Relaxed structures: NiGa with Co on 5 of 10 Ni sites

The cell and atoms relaxed within their starting symmetry. The learned potential PET-MAD chose the sites of any additives.

The crystal (CoGa2Ni), relaxed in r2SCAN:
{"group": "P4/mmm", "cell": {"a": 2.895, "c": 5.644}, "sites": [["Co", "1a", 0, 0, 0], ["Ga", "2h", 0.5, 0.5, 0.2457], ["Ni", "1b", 0, 0, 0.5]]}
